Relaxed structures from a DFT study of an adlayer of EtCp on Ru(10-15)

They can include metastable forms and reference structures, such as a clean host or a free molecule. Learned potentials proposed many of the starting structures, and made any amorphous part.

A slab (C7H9Ru80), relaxed in rev-vdW-DF2 with the first 40 atoms held:
96
Lattice="12.5651 0 0 -1.1695 10.7792 0 0 0 27.5" pbc="T T F"
Ru 6.883 0.747 6
Ru 6.591 3.442 6
Ru 6.299 6.136 6
Ru 6.006 8.831 6
Ru 0.308 0.034 6.134
Ru 0.016 2.728 6.134
Ru -0.276 5.423 6.134
Ru -0.569 8.118 6.134
Ru 4.544 1.856 6.803
Ru 4.252 4.551 6.803
Ru 3.96 7.246 6.803
Ru 3.667 9.941 6.803
Ru 10.535 1.143 6.937
Ru 10.242 3.838 6.937
Ru 9.95 6.533 6.937
Ru 9.657 9.227 6.937
Ru 2.498 0.271 7.607
Ru 2.205 2.966 7.607
Ru 1.913 5.661 7.607
Ru 1.621 8.355 7.607
Ru 8.196 2.252 7.741
Ru 7.903 4.947 7.741
Ru 7.611 7.642 7.741
Ru 7.318 10.337 7.741
Ru 0.159 1.381 8.41
Ru -0.134 4.075 8.41
Ru -0.426 6.77 8.41
Ru -0.718 9.465 8.41
Ru 6.149 0.667 8.544
Ru 5.857 3.362 8.544
Ru 5.564 6.057 8.544
Ru 5.272 8.752 8.544
Ru 10.385 2.49 9.214
Ru 10.092 5.185 9.214
Ru 9.8 7.88 9.214
Ru 9.508 10.574 9.214
Ru 3.81 1.777 9.348
Ru 3.518 4.471 9.348
Ru 3.225 7.166 9.348
Ru 2.933 9.861 9.348
Ru 8.347 0.91 10.007
Ru 8.057 3.601 10.009
Ru 7.761 6.292 10.003
Ru 7.467 8.99 10.004
Ru 1.766 0.196 10.117
Ru 1.478 2.884 10.117
Ru 1.184 5.586 10.12
Ru 0.89 8.274 10.12
Ru 6.005 2.016 10.793
Ru 5.711 4.712 10.795
Ru 5.42 7.405 10.793
Ru 5.124 10.1 10.793
Ru 11.674 3.991 10.936
Ru 11.379 6.689 10.945
Ru 11.113 9.383 10.927
Ru 11.967 1.291 10.957
Ru 3.93 0.43 11.648
Ru 3.638 3.123 11.643
Ru 3.343 5.817 11.646
Ru 3.051 8.509 11.647
Ru 9.629 2.406 11.741
Ru 9.335 5.107 11.743
Ru 9.034 7.791 11.715
Ru 8.75 10.494 11.713
Ru 1.586 1.558 12.325
Ru 1.288 4.23 12.318
Ru 0.993 6.913 12.33
Ru 0.749 9.626 12.301
Ru 7.551 0.821 12.468
Ru 7.255 3.516 12.473
Ru 6.966 6.21 12.47
Ru 6.669 8.905 12.47
Ru 11.894 2.687 13.085
Ru 11.599 5.32 13.085
Ru 11.281 8.084 13.125
Ru 11.005 10.725 13.15
Ru 5.323 1.943 13.23
Ru 5.029 4.636 13.231
Ru 4.738 7.331 13.229
Ru 4.451 10.028 13.23
H 2.152 1.572 14.908
C 10.279 8.545 15.027
H 1.679 9.891 14.955
C 9.858 9.948 14.994
H 8.818 10.269 15.01
H 9.591 7.722 15.229
C -0.861 8.538 15.244
C -0.421 9.927 15.347
C 10.987 10.767 15.34
H 12.124 1.02 15.687
H -0.274 7.715 15.654
C 0.98 10.32 15.702
C 2.397 1.036 15.845
H 3.456 1.235 16.066
H 1.79 1.478 16.65
H 1.233 9.803 16.648

A slab (C7H9Ru80), relaxed in rev-vdW-DF2 with the first 40 atoms held:
96
Lattice="12.5651 0 0 -1.1695 10.7792 0 0 0 27.5" pbc="T T F"
Ru 6.883 0.747 6
Ru 6.591 3.442 6
Ru 6.299 6.136 6
Ru 6.006 8.831 6
Ru 0.308 0.034 6.134
Ru 0.016 2.728 6.134
Ru -0.276 5.423 6.134
Ru -0.569 8.118 6.134
Ru 4.544 1.856 6.803
Ru 4.252 4.551 6.803
Ru 3.96 7.246 6.803
Ru 3.667 9.941 6.803
Ru 10.535 1.143 6.937
Ru 10.242 3.838 6.937
Ru 9.95 6.533 6.937
Ru 9.657 9.227 6.937
Ru 2.498 0.271 7.607
Ru 2.205 2.966 7.607
Ru 1.913 5.661 7.607
Ru 1.621 8.355 7.607
Ru 8.196 2.252 7.741
Ru 7.903 4.947 7.741
Ru 7.611 7.642 7.741
Ru 7.318 10.337 7.741
Ru 0.159 1.381 8.41
Ru -0.134 4.075 8.41
Ru -0.426 6.77 8.41
Ru -0.718 9.465 8.41
Ru 6.149 0.667 8.544
Ru 5.857 3.362 8.544
Ru 5.564 6.057 8.544
Ru 5.272 8.752 8.544
Ru 10.385 2.49 9.214
Ru 10.092 5.185 9.214
Ru 9.8 7.88 9.214
Ru 9.508 10.574 9.214
Ru 3.81 1.777 9.348
Ru 3.518 4.471 9.348
Ru 3.225 7.166 9.348
Ru 2.933 9.861 9.348
Ru 8.348 0.904 10.009
Ru 8.053 3.598 10.004
Ru 7.759 6.295 10.001
Ru 7.47 8.995 10.008
Ru 1.769 0.191 10.121
Ru 1.477 2.892 10.124
Ru 1.183 5.58 10.121
Ru 0.89 8.28 10.116
Ru 6.004 2.017 10.794
Ru 5.713 4.71 10.793
Ru 5.418 7.405 10.794
Ru 5.13 10.101 10.793
Ru 11.971 1.302 10.943
Ru 11.68 3.992 10.945
Ru 11.396 6.689 10.931
Ru 11.093 9.373 10.954
Ru 3.931 0.429 11.641
Ru 3.637 3.121 11.646
Ru 3.346 5.814 11.645
Ru 3.055 8.515 11.646
Ru 9.625 2.413 11.727
Ru 9.325 5.091 11.708
Ru 9.038 7.8 11.715
Ru 8.754 10.49 11.736
Ru 1.576 1.53 12.325
Ru 1.286 4.226 12.329
Ru 1.037 6.937 12.305
Ru 0.711 9.644 12.323
Ru 7.55 0.822 12.473
Ru 7.258 3.515 12.471
Ru 6.963 6.209 12.469
Ru 6.674 8.906 12.471
Ru 11.885 2.638 13.112
Ru 11.605 5.383 13.12
Ru 11.021 10.749 13.087
Ru 5.324 1.941 13.232
Ru 5.033 4.636 13.229
Ru 4.742 7.333 13.229
Ru 11.326 8.039 13.156
Ru 4.444 10.027 13.229
H 10.498 2.632 14.586
C 10.134 6.923 15.017
H 9.048 7.011 14.992
C 10.838 5.642 15.121
C -0.317 5.98 15.157
C -0.206 7.449 15.18
C 11.039 8.002 15.282
H 9.132 4.377 15.365
H 0.715 7.982 15.411
H 0.481 5.336 15.529
C 10.865 3.099 15.55
H 11.967 3.178 15.586
H 10.768 8.995 15.64
C 10.165 4.443 15.75
H 10.569 2.359 16.309
H 10.081 4.642 16.836

A slab (C7H9Ru80), relaxed in rev-vdW-DF2 with the first 40 atoms held:
96
Lattice="12.5651 0 0 -1.1695 10.7792 0 0 0 27.5" pbc="T T F"
Ru 6.883 0.747 6
Ru 6.591 3.442 6
Ru 6.299 6.136 6
Ru 6.006 8.831 6
Ru 0.308 0.034 6.134
Ru 0.016 2.728 6.134
Ru -0.276 5.423 6.134
Ru -0.569 8.118 6.134
Ru 4.544 1.856 6.803
Ru 4.252 4.551 6.803
Ru 3.96 7.246 6.803
Ru 3.667 9.941 6.803
Ru 10.535 1.143 6.937
Ru 10.242 3.838 6.937
Ru 9.95 6.533 6.937
Ru 9.657 9.227 6.937
Ru 2.498 0.271 7.607
Ru 2.205 2.966 7.607
Ru 1.913 5.661 7.607
Ru 1.621 8.355 7.607
Ru 8.196 2.252 7.741
Ru 7.903 4.947 7.741
Ru 7.611 7.642 7.741
Ru 7.318 10.337 7.741
Ru 0.159 1.381 8.41
Ru -0.134 4.075 8.41
Ru -0.426 6.77 8.41
Ru -0.718 9.465 8.41
Ru 6.149 0.667 8.544
Ru 5.857 3.362 8.544
Ru 5.564 6.057 8.544
Ru 5.272 8.752 8.544
Ru 10.385 2.49 9.214
Ru 10.092 5.185 9.214
Ru 9.8 7.88 9.214
Ru 9.508 10.574 9.214
Ru 3.81 1.777 9.348
Ru 3.518 4.471 9.348
Ru 3.225 7.166 9.348
Ru 2.933 9.861 9.348
Ru 8.345 0.904 10.01
Ru 8.056 3.6 10.008
Ru 7.764 6.296 10.008
Ru 7.466 8.99 10.022
Ru 1.767 0.193 10.112
Ru 1.479 2.886 10.114
Ru 1.181 5.579 10.112
Ru 0.883 8.274 10.111
Ru 6.012 2.02 10.788
Ru 5.709 4.707 10.788
Ru 5.415 7.405 10.787
Ru 5.115 10.105 10.781
Ru 11.971 1.299 10.932
Ru 11.679 3.993 10.931
Ru 11.386 6.687 10.933
Ru 11.091 9.383 10.933
Ru 3.921 0.419 11.643
Ru 3.334 5.812 11.642
Ru 3.012 8.509 11.608
Ru 9.626 2.404 11.746
Ru 3.639 3.125 11.659
Ru 9.335 5.101 11.745
Ru 9.054 7.797 11.728
Ru 8.761 10.495 11.732
Ru 1.581 1.535 12.326
Ru 1.285 4.227 12.327
Ru 0.99 6.919 12.324
Ru 0.694 9.62 12.323
Ru 6.985 6.184 12.45
Ru 7.574 0.841 12.451
Ru 7.272 3.523 12.463
Ru 6.707 8.915 12.556
Ru 11.883 2.651 13.078
Ru 11.589 5.346 13.079
Ru 11.303 8.043 13.082
Ru 11.01 10.737 13.079
Ru 5.308 1.96 13.23
Ru 5.03 4.623 13.214
Ru 4.691 7.301 13.241
Ru 4.359 10.021 13.242
C 6.987 8.345 14.733
H 7.996 7.95 14.849
C 6.672 9.739 14.766
H 7.429 10.519 14.881
C 5.768 7.586 15.079
C 4.703 8.563 15.234
C 5.258 9.924 15.168
H 5.546 2.069 15.284
H 7.312 1.777 15.52
H 5.811 6.649 15.638
H 3.766 8.355 15.754
C 6.319 1.607 15.959
C 6.024 0.141 16.241
H 4.949 0.014 16.451
H 6.243 2.216 16.873
H 5.382 10.629 17.171

A slab (C7H9Ru80), relaxed in rev-vdW-DF2 with the first 40 atoms held:
96
Lattice="12.5651 0 0 -1.1695 10.7792 0 0 0 27.5" pbc="T T F"
Ru 6.883 0.747 6
Ru 6.591 3.442 6
Ru 6.299 6.136 6
Ru 6.006 8.831 6
Ru 0.308 0.034 6.134
Ru 0.016 2.728 6.134
Ru -0.276 5.423 6.134
Ru -0.569 8.118 6.134
Ru 4.544 1.856 6.803
Ru 4.252 4.551 6.803
Ru 3.96 7.246 6.803
Ru 3.667 9.941 6.803
Ru 10.535 1.143 6.937
Ru 10.242 3.838 6.937
Ru 9.95 6.533 6.937
Ru 9.657 9.227 6.937
Ru 2.498 0.271 7.607
Ru 2.205 2.966 7.607
Ru 1.913 5.661 7.607
Ru 1.621 8.355 7.607
Ru 8.196 2.252 7.741
Ru 7.903 4.947 7.741
Ru 7.611 7.642 7.741
Ru 7.318 10.337 7.741
Ru 0.159 1.381 8.41
Ru -0.134 4.075 8.41
Ru -0.426 6.77 8.41
Ru -0.718 9.465 8.41
Ru 6.149 0.667 8.544
Ru 5.857 3.362 8.544
Ru 5.564 6.057 8.544
Ru 5.272 8.752 8.544
Ru 10.385 2.49 9.214
Ru 10.092 5.185 9.214
Ru 9.8 7.88 9.214
Ru 9.508 10.574 9.214
Ru 3.81 1.777 9.348
Ru 3.518 4.471 9.348
Ru 3.225 7.166 9.348
Ru 2.933 9.861 9.348
Ru 8.347 0.905 10.008
Ru 8.058 3.601 10.006
Ru 7.762 6.295 10.008
Ru 7.467 8.991 10.022
Ru 1.766 0.194 10.111
Ru 1.48 2.887 10.115
Ru 1.181 5.579 10.112
Ru 0.884 8.274 10.111
Ru 6.004 2.017 10.791
Ru 5.711 4.709 10.791
Ru 5.412 7.402 10.787
Ru 5.12 10.103 10.783
Ru 11.97 1.3 10.932
Ru 11.679 3.993 10.932
Ru 11.385 6.687 10.933
Ru 11.09 9.383 10.933
Ru 3.92 0.424 11.64
Ru 3.334 5.819 11.643
Ru 3.019 8.507 11.608
Ru 9.627 2.406 11.745
Ru 3.64 3.121 11.66
Ru 9.334 5.103 11.745
Ru 9.054 7.797 11.726
Ru 8.762 10.496 11.729
Ru 1.578 1.536 12.325
Ru 1.287 4.229 12.326
Ru 0.989 6.92 12.323
Ru 0.692 9.617 12.321
Ru 7.562 0.85 12.454
Ru 7.269 3.516 12.469
Ru 6.985 6.184 12.452
Ru 6.707 8.907 12.55
Ru 11.885 2.651 13.079
Ru 11.591 5.348 13.08
Ru 11.307 8.043 13.082
Ru 11.012 10.738 13.079
Ru 5.321 1.963 13.218
Ru 5.031 4.613 13.219
Ru 4.683 7.311 13.244
Ru 4.382 10.028 13.24
C 6.974 8.232 14.742
H 7.95 7.755 14.831
C 6.769 9.644 14.755
H 7.571 10.378 14.845
H 2.168 9.772 14.954
C 5.709 7.578 15.12
C 5.374 9.914 15.142
C 4.722 8.625 15.332
H 6.272 0.026 15.715
H 5.691 6.636 15.675
H 2.956 7.477 15.727
C 2.439 9.56 16.005
C 3.434 8.406 16.086
H 2.846 10.485 16.439
H 1.511 9.316 16.54
H 3.698 8.216 17.145

A slab (C7H9Ru80), relaxed in rev-vdW-DF2 with the first 40 atoms held:
96
Lattice="12.5651 0 0 -1.1695 10.7792 0 0 0 27.5" pbc="T T F"
Ru 6.883 0.747 6
Ru 6.591 3.442 6
Ru 6.299 6.136 6
Ru 6.006 8.831 6
Ru 0.308 0.034 6.134
Ru 0.016 2.728 6.134
Ru -0.276 5.423 6.134
Ru -0.569 8.118 6.134
Ru 4.544 1.856 6.803
Ru 4.252 4.551 6.803
Ru 3.96 7.246 6.803
Ru 3.667 9.941 6.803
Ru 10.535 1.143 6.937
Ru 10.242 3.838 6.937
Ru 9.95 6.533 6.937
Ru 9.657 9.227 6.937
Ru 2.498 0.271 7.607
Ru 2.205 2.966 7.607
Ru 1.913 5.661 7.607
Ru 1.621 8.355 7.607
Ru 8.196 2.252 7.741
Ru 7.903 4.947 7.741
Ru 7.611 7.642 7.741
Ru 7.318 10.337 7.741
Ru 0.159 1.381 8.41
Ru -0.134 4.075 8.41
Ru -0.426 6.77 8.41
Ru -0.718 9.465 8.41
Ru 6.149 0.667 8.544
Ru 5.857 3.362 8.544
Ru 5.564 6.057 8.544
Ru 5.272 8.752 8.544
Ru 10.385 2.49 9.214
Ru 10.092 5.185 9.214
Ru 9.8 7.88 9.214
Ru 9.508 10.574 9.214
Ru 3.81 1.777 9.348
Ru 3.518 4.471 9.348
Ru 3.225 7.166 9.348
Ru 2.933 9.861 9.348
Ru 8.348 0.907 10.008
Ru 8.052 3.6 10.021
Ru 7.762 6.296 10.008
Ru 7.473 8.991 10.007
Ru 1.766 0.19 10.112
Ru 1.467 2.885 10.111
Ru 1.181 5.583 10.111
Ru 0.895 8.277 10.115
Ru 5.996 2.013 10.784
Ru 5.704 4.714 10.784
Ru 5.421 7.41 10.792
Ru 5.126 10.1 10.792
Ru 11.969 1.298 10.934
Ru 11.676 3.994 10.933
Ru 11.386 6.69 10.932
Ru 11.094 9.383 10.932
Ru 3.918 0.428 11.641
Ru 3.598 3.118 11.604
Ru 3.338 5.808 11.641
Ru 9.639 2.408 11.728
Ru 9.346 5.106 11.729
Ru 9.044 7.797 11.744
Ru 3.056 8.512 11.66
Ru 8.749 10.493 11.745
Ru 1.573 1.529 12.323
Ru 1.28 4.228 12.322
Ru 0.995 6.925 12.326
Ru 0.703 9.618 12.326
Ru 7.566 0.798 12.454
Ru 6.982 6.239 12.452
Ru 6.684 8.911 12.469
Ru 7.296 3.525 12.553
Ru 11.889 2.655 13.082
Ru 11.598 5.349 13.079
Ru 11.301 8.041 13.079
Ru 11.006 10.737 13.08
Ru 5.26 1.93 13.237
Ru 4.977 4.649 13.246
Ru 4.73 7.351 13.219
Ru 4.447 10.011 13.219
C 7.523 2.857 14.747
C 7.382 4.278 14.734
H 8.22 4.969 14.844
H 8.477 2.341 14.857
C 6.227 2.261 15.111
C 6 4.641 15.134
C 5.288 3.369 15.256
H 3.882 6.626 15.314
H 6.161 1.347 15.707
H 6.386 6.67 15.683
H 4.331 3.268 15.771
C 5.786 5.822 16.062
C 4.34 6.267 16.263
H 3.697 5.447 16.617
H 6.219 5.557 17.047
H 4.279 7.089 16.989

A slab (C14H18Ru80), relaxed in rev-vdW-DF2 with the first 40 atoms held:
112
Lattice="12.5651 0 0 -1.1695 10.7792 0 0 0 27.5" pbc="T T F"
Ru 6.883 0.747 6
Ru 6.591 3.442 6
Ru 6.299 6.136 6
Ru 6.006 8.831 6
Ru 0.308 0.034 6.134
Ru 0.016 2.728 6.134
Ru -0.276 5.423 6.134
Ru -0.569 8.118 6.134
Ru 4.544 1.856 6.803
Ru 4.252 4.551 6.803
Ru 3.96 7.246 6.803
Ru 3.667 9.941 6.803
Ru 10.535 1.143 6.937
Ru 10.242 3.838 6.937
Ru 9.95 6.533 6.937
Ru 9.657 9.227 6.937
Ru 2.498 0.271 7.607
Ru 2.205 2.966 7.607
Ru 1.913 5.661 7.607
Ru 1.621 8.355 7.607
Ru 8.196 2.252 7.741
Ru 7.903 4.947 7.741
Ru 7.611 7.642 7.741
Ru 7.318 10.337 7.741
Ru 0.159 1.381 8.41
Ru -0.134 4.075 8.41
Ru -0.426 6.77 8.41
Ru -0.718 9.465 8.41
Ru 6.149 0.667 8.544
Ru 5.857 3.362 8.544
Ru 5.564 6.057 8.544
Ru 5.272 8.752 8.544
Ru 10.385 2.49 9.214
Ru 10.092 5.185 9.214
Ru 9.8 7.88 9.214
Ru 9.508 10.574 9.214
Ru 3.81 1.777 9.348
Ru 3.518 4.471 9.348
Ru 3.225 7.166 9.348
Ru 2.933 9.861 9.348
Ru 8.345 0.9 10.01
Ru 8.053 3.599 10.003
Ru 7.761 6.299 10.004
Ru 7.467 8.992 10.023
Ru 1.77 0.195 10.116
Ru 1.478 2.881 10.118
Ru 1.181 5.579 10.119
Ru 0.885 8.268 10.12
Ru 6.015 2.019 10.785
Ru 5.711 4.706 10.787
Ru 5.418 7.405 10.785
Ru 5.118 10.106 10.78
Ru 11.698 3.999 10.928
Ru 11.384 6.686 10.94
Ru 11.089 9.383 10.935
Ru 11.97 1.308 10.955
Ru 3.928 0.416 11.638
Ru 3.338 5.815 11.64
Ru 3.017 8.508 11.606
Ru 9.624 2.4 11.715
Ru 3.646 3.122 11.658
Ru 9.325 5.106 11.714
Ru 9.054 7.791 11.727
Ru 8.762 10.499 11.73
Ru 1.593 1.512 12.328
Ru 1.333 4.229 12.307
Ru 0.987 6.927 12.333
Ru 0.696 9.619 12.319
Ru 6.986 6.184 12.449
Ru 7.573 0.842 12.454
Ru 7.269 3.522 12.463
Ru 6.705 8.913 12.56
Ru 11.588 5.303 13.127
Ru 11.301 8.071 13.086
Ru 11.023 10.703 13.082
Ru 5.316 1.956 13.226
Ru 11.89 2.657 13.159
Ru 5.034 4.621 13.214
Ru 4.692 7.296 13.245
Ru 4.359 10.021 13.245
C 6.995 8.35 14.732
H 8.013 7.973 14.844
C 6.657 9.739 14.774
H 2.071 1.394 14.929
H 9.549 2.747 14.949
H 7.403 10.529 14.889
C 10.531 3.216 14.978
H 2.313 3.921 15.03
C 10.74 4.665 15.032
C 5.789 7.57 15.079
C -0.41 4.871 15.222
C 4.709 8.526 15.238
C 5.24 9.899 15.176
H 5.619 2.044 15.31
C 11.758 2.559 15.334
C 0.225 3.551 15.322
H 9.944 5.369 15.276
H 0.059 5.763 15.64
H 5.848 6.626 15.625
H 11.865 1.529 15.673
H 7.341 1.723 15.684
C 1.656 3.379 15.739
H 3.777 8.304 15.762
C 2.136 1.942 15.888
C 6.316 1.56 16.045
H 3.188 1.92 16.206
C 5.989 0.09 16.267
H 3.736 10.754 16.438
H 1.543 1.386 16.631
H 1.774 3.912 16.704
H 6.18 2.145 16.968
H 5.311 10.54 17.205

A slab (C14H18Ru80), relaxed in rev-vdW-DF2 with the first 40 atoms held:
112
Lattice="12.5651 0 0 -1.1695 10.7792 0 0 0 27.5" pbc="T T F"
Ru 6.883 0.747 6
Ru 6.591 3.442 6
Ru 6.299 6.136 6
Ru 6.006 8.831 6
Ru 0.308 0.034 6.134
Ru 0.016 2.728 6.134
Ru -0.276 5.423 6.134
Ru -0.569 8.118 6.134
Ru 4.544 1.856 6.803
Ru 4.252 4.551 6.803
Ru 3.96 7.246 6.803
Ru 3.667 9.941 6.803
Ru 10.535 1.143 6.937
Ru 10.242 3.838 6.937
Ru 9.95 6.533 6.937
Ru 9.657 9.227 6.937
Ru 2.498 0.271 7.607
Ru 2.205 2.966 7.607
Ru 1.913 5.661 7.607
Ru 1.621 8.355 7.607
Ru 8.196 2.252 7.741
Ru 7.903 4.947 7.741
Ru 7.611 7.642 7.741
Ru 7.318 10.337 7.741
Ru 0.159 1.381 8.41
Ru -0.134 4.075 8.41
Ru -0.426 6.77 8.41
Ru -0.718 9.465 8.41
Ru 6.149 0.667 8.544
Ru 5.857 3.362 8.544
Ru 5.564 6.057 8.544
Ru 5.272 8.752 8.544
Ru 10.385 2.49 9.214
Ru 10.092 5.185 9.214
Ru 9.8 7.88 9.214
Ru 9.508 10.574 9.214
Ru 3.81 1.777 9.348
Ru 3.518 4.471 9.348
Ru 3.225 7.166 9.348
Ru 2.933 9.861 9.348
Ru 8.349 0.909 10.009
Ru 8.057 3.6 10.007
Ru 7.762 6.298 10.014
Ru 7.468 8.988 10.019
Ru 1.766 0.194 10.111
Ru 1.48 2.89 10.123
Ru 1.173 5.579 10.116
Ru 0.888 8.272 10.119
Ru 6.005 2.018 10.788
Ru 5.71 4.713 10.79
Ru 5.413 7.399 10.773
Ru 5.123 10.101 10.788
Ru 11.974 1.297 10.926
Ru 11.089 9.383 10.935
Ru 11.674 4.002 10.961
Ru 11.384 6.679 10.958
Ru 3.924 0.422 11.64
Ru 3.327 5.816 11.647
Ru 3.028 8.52 11.609
Ru 9.623 2.4 11.729
Ru 3.642 3.122 11.655
Ru 9.328 5.104 11.704
Ru 9.051 7.802 11.711
Ru 8.754 10.495 11.727
Ru 1.572 1.546 12.325
Ru 1.31 4.21 12.319
Ru 1.012 6.947 12.316
Ru 0.69 9.604 12.322
Ru 7.564 0.856 12.452
Ru 7.258 3.518 12.468
Ru 6.969 6.189 12.462
Ru 6.706 8.916 12.541
Ru 11.897 2.583 13.101
Ru 11.313 8.103 13.094
Ru 11.022 10.739 13.069
Ru 5.309 1.973 13.217
Ru 5.033 4.62 13.222
Ru 4.653 7.331 13.234
Ru 11.614 5.343 13.255
Ru 4.41 10.061 13.266
H 9.138 4.517 14.728
C 6.959 9.534 14.696
H 7.673 7.42 14.844
C 6.832 8.111 14.759
H 7.906 10.067 14.78
C 10.152 4.868 14.904
C 11.316 4.034 15.075
C 10.555 6.23 15.098
H 9.89 7.095 15.133
H 2.248 7.737 15.113
C 5.656 10.113 15.081
H 11.294 2.939 15.247
C 5.469 7.761 15.17
H 1.458 3.449 15.309
C -0.115 4.892 15.336
H 2.011 5.122 15.287
C 4.747 9.024 15.348
C -0.602 6.24 15.356
H 6.745 0.311 15.562
H -0.004 7.119 15.588
C 1.261 4.448 15.733
H 5.273 6.878 15.787
H 2.931 10.075 15.796
C 2.562 7.972 16.145
C 3.482 9.186 16.153
H 3.057 7.082 16.563
H 1.663 8.168 16.749
H 3.779 9.418 17.196
C 1.421 4.412 17.26
H 2.436 4.084 17.53
H 0.704 3.713 17.716
H 1.253 5.405 17.702

A slab (C14H18Ru80), relaxed in rev-vdW-DF2 with the first 40 atoms held:
112
Lattice="12.5651 0 0 -1.1695 10.7792 0 0 0 27.5" pbc="T T F"
Ru 6.883 0.747 6
Ru 6.591 3.442 6
Ru 6.299 6.136 6
Ru 6.006 8.831 6
Ru 0.308 0.034 6.134
Ru 0.016 2.728 6.134
Ru -0.276 5.423 6.134
Ru -0.569 8.118 6.134
Ru 4.544 1.856 6.803
Ru 4.252 4.551 6.803
Ru 3.96 7.246 6.803
Ru 3.667 9.941 6.803
Ru 10.535 1.143 6.937
Ru 10.242 3.838 6.937
Ru 9.95 6.533 6.937
Ru 9.657 9.227 6.937
Ru 2.498 0.271 7.607
Ru 2.205 2.966 7.607
Ru 1.913 5.661 7.607
Ru 1.621 8.355 7.607
Ru 8.196 2.252 7.741
Ru 7.903 4.947 7.741
Ru 7.611 7.642 7.741
Ru 7.318 10.337 7.741
Ru 0.159 1.381 8.41
Ru -0.134 4.075 8.41
Ru -0.426 6.77 8.41
Ru -0.718 9.465 8.41
Ru 6.149 0.667 8.544
Ru 5.857 3.362 8.544
Ru 5.564 6.057 8.544
Ru 5.272 8.752 8.544
Ru 10.385 2.49 9.214
Ru 10.092 5.185 9.214
Ru 9.8 7.88 9.214
Ru 9.508 10.574 9.214
Ru 3.81 1.777 9.348
Ru 3.518 4.471 9.348
Ru 3.225 7.166 9.348
Ru 2.933 9.861 9.348
Ru 8.346 0.91 10.007
Ru 8.053 3.601 10.023
Ru 7.76 6.292 10.005
Ru 7.468 8.991 10.002
Ru 1.765 0.193 10.118
Ru 1.469 2.882 10.116
Ru 1.181 5.588 10.119
Ru 0.894 8.274 10.121
Ru 6.001 2.014 10.782
Ru 5.705 4.716 10.784
Ru 5.426 7.41 10.789
Ru 5.127 10.099 10.789
Ru 11.675 3.992 10.937
Ru 11.383 6.692 10.944
Ru 11.12 9.385 10.927
Ru 11.969 1.29 10.954
Ru 3.923 0.433 11.639
Ru 3.604 3.12 11.6
Ru 3.341 5.81 11.638
Ru 9.64 2.405 11.727
Ru 9.346 5.111 11.729
Ru 9.037 7.792 11.715
Ru 3.057 8.512 11.661
Ru 8.749 10.495 11.715
Ru 1.579 1.55 12.329
Ru 1.284 4.229 12.319
Ru 0.995 6.911 12.334
Ru 0.754 9.625 12.305
Ru 7.567 0.797 12.453
Ru 6.983 6.24 12.453
Ru 6.682 8.911 12.469
Ru 7.295 3.526 12.558
Ru 11.896 2.688 13.087
Ru 11.604 5.317 13.083
Ru 11.276 8.073 13.127
Ru 10.995 10.719 13.147
Ru 5.263 1.931 13.239
Ru 4.976 4.652 13.249
Ru 4.733 7.354 13.216
Ru 4.453 10.014 13.219
C 7.529 2.866 14.747
C 7.378 4.286 14.735
H 8.214 4.981 14.845
H 8.488 2.358 14.856
C 10.226 8.53 15.012
H 1.692 9.677 14.956
C 9.894 9.959 14.992
H 8.875 10.339 15.03
H 2.31 1.367 15.078
C 6.236 2.26 15.111
C 5.995 4.64 15.137
H 9.482 7.75 15.177
C 5.291 3.363 15.259
C 11.64 8.425 15.278
H 3.824 6.534 15.364
C -0.397 9.772 15.401
C 11.078 10.695 15.351
H 12.289 0.947 15.697
H 6.18 1.343 15.705
H 6.331 6.681 15.674
H -0.403 7.554 15.674
H 4.336 3.258 15.775
C 1.026 10.077 15.75
C 2.508 0.77 15.987
C 5.771 5.814 16.071
H 3.57 0.897 16.242
C 4.315 6.213 16.307
H 1.28 9.482 16.649
H 3.716 5.378 16.702
H 1.907 1.188 16.809
H 6.237 5.564 17.045
H 4.251 7.048 17.019
